Relaxed point defects in Na6SeS5 (P-62m)

Each is one defect in a periodic cell, named by the atoms that it adds and removes. Nearby atoms may have rearranged, and its site needn't be the most stable one. Unless it was free, the lattice is the bulk crystal's, which may come from another functional.

One Na vacancy (Na71S60Se12, charge -1), relaxed in r2SCAN+rVV10:
143
Lattice="11.5998 6.6971 0 0 13.3943 0 0 0 20.4615" pbc="T T T"
Na 2.544 4.411 0.029
Na 6.484 6.699 0.034
Na 2.55 8.963 0.038
Na 10.281 8.987 0.03
Na 6.432 11.122 0.04
Na 2.621 13.406 0.043
Na 10.375 13.393 0.03
Na 6.426 15.66 0.034
Na 10.294 17.828 0.033
S 3.865 2.233 1.089
S 0 4.465 1.06
S 7.734 4.465 1.089
S 0.004 8.928 1.088
S 7.734 8.933 1.089
S 3.867 11.163 1.093
Se 0.004 0.031 1.238
Se 3.84 6.686 1.237
Se 7.758 13.376 1.237
Na 5.172 4.405 2.619
Na 8.962 6.712 2.619
Na 5.189 8.978 2.608
Na 1.312 11.109 2.606
Na 5.098 13.401 2.606
Na 9.068 15.67 2.619
Na 1.239 2.392 2.743
Na 1.177 6.574 2.741
Na 9.186 11.124 2.742
S 2.652 4.477 4.044
S 6.437 6.699 4.037
S 2.581 8.922 4.037
S 10.284 8.856 4.044
S 6.451 11.168 4.037
S 2.567 13.398 4.037
S 10.263 13.451 4.045
S 6.447 15.62 4.038
S 10.315 17.862 4.038
Na 3.871 2.242 5.113
Na 7.732 4.467 5.113
Na 3.881 6.696 5.114
Na 7.74 8.919 5.113
Na 3.867 11.167 5.114
Na 7.726 13.408 5.114
Na 11.589 15.622 5.114
Na 11.59 20.076 5.114
S 2.652 4.478 6.182
S 6.437 6.699 6.19
S 2.581 8.922 6.19
S 10.284 8.855 6.182
S 6.452 11.168 6.19
S 2.567 13.398 6.19
S 10.263 13.45 6.182
S 6.447 15.621 6.19
S 10.315 17.862 6.19
Na 1.239 2.395 7.485
Na 1.175 6.573 7.488
Na 9.188 11.121 7.484
Na 5.17 4.405 7.608
Na 8.964 6.713 7.609
Na 5.189 8.979 7.62
Na 1.313 11.109 7.622
Na 5.097 13.401 7.622
Na 9.067 15.669 7.609
Se 0.004 0.03 8.99
Se 3.84 6.687 8.99
Se 7.757 13.376 8.99
S 3.864 2.234 9.139
S 7.733 4.465 9.137
S 0.002 8.927 9.14
S 7.735 8.932 9.139
S 3.867 11.163 9.135
S 0 4.465 9.168
Na 2.544 4.411 10.2
Na 6.485 6.698 10.194
Na 2.547 8.963 10.188
Na 10.281 8.987 10.2
Na 6.433 11.119 10.186
Na 2.621 13.409 10.185
Na 10.375 13.393 10.2
Na 6.425 15.662 10.194
Na 10.291 17.825 10.194
S 0 4.466 11.323
S 7.733 4.466 11.294
S 0.001 8.935 11.299
S 7.728 8.928 11.298
S 3.867 11.164 11.29
S 3.872 15.624 11.298
Se 0 0.006 11.437
Se 3.863 6.695 11.437
Se 7.738 13.393 11.437
Na 1.325 2.293 12.788
Na 5.188 4.4 12.788
Na 1.221 6.698 12.786
Na 8.948 6.701 12.788
Na 5.189 8.992 12.786
Na 1.324 11.104 12.785
Na 9.055 11.102 12.786
Na 5.087 13.393 12.785
Na 9.063 15.69 12.789
S 2.581 4.465 14.267
S 6.429 6.697 14.266
S 2.584 8.925 14.266
S 10.309 8.929 14.267
S 6.448 11.172 14.266
S 2.568 13.395 14.266
S 10.31 13.399 14.266
S 6.454 15.618 14.266
S 10.315 17.873 14.266
Na 0 4.468 15.345
Na 7.732 4.469 15.345
Na 3.856 6.691 15.345
Na 11.596 6.709 15.345
Na 0.004 8.939 15.345
Na 7.723 8.929 15.344
Na 3.867 11.167 15.345
Na 7.745 13.394 15.345
Na 3.874 15.62 15.344
S 2.581 4.465 16.423
S 6.429 6.697 16.423
S 2.584 8.925 16.423
S 10.309 8.929 16.423
S 6.449 11.172 16.423
S 2.568 13.396 16.424
S 10.31 13.399 16.423
S 6.454 15.618 16.423
S 10.316 17.873 16.423
Na 1.326 2.294 17.903
Na 5.188 4.398 17.901
Na 1.22 6.698 17.904
Na 8.947 6.703 17.901
Na 5.19 8.993 17.904
Na 1.325 11.103 17.906
Na 9.056 11.101 17.904
Na 5.086 13.393 17.906
Na 9.065 15.69 17.901
Se 0 0.007 19.252
Se 3.863 6.695 19.252
Se 7.74 13.392 19.252
S 0 4.465 19.367
S 7.734 4.465 19.394
S 0.002 8.936 19.391
S 7.728 8.929 19.392
S 3.867 11.164 19.399
S 3.872 15.623 19.392
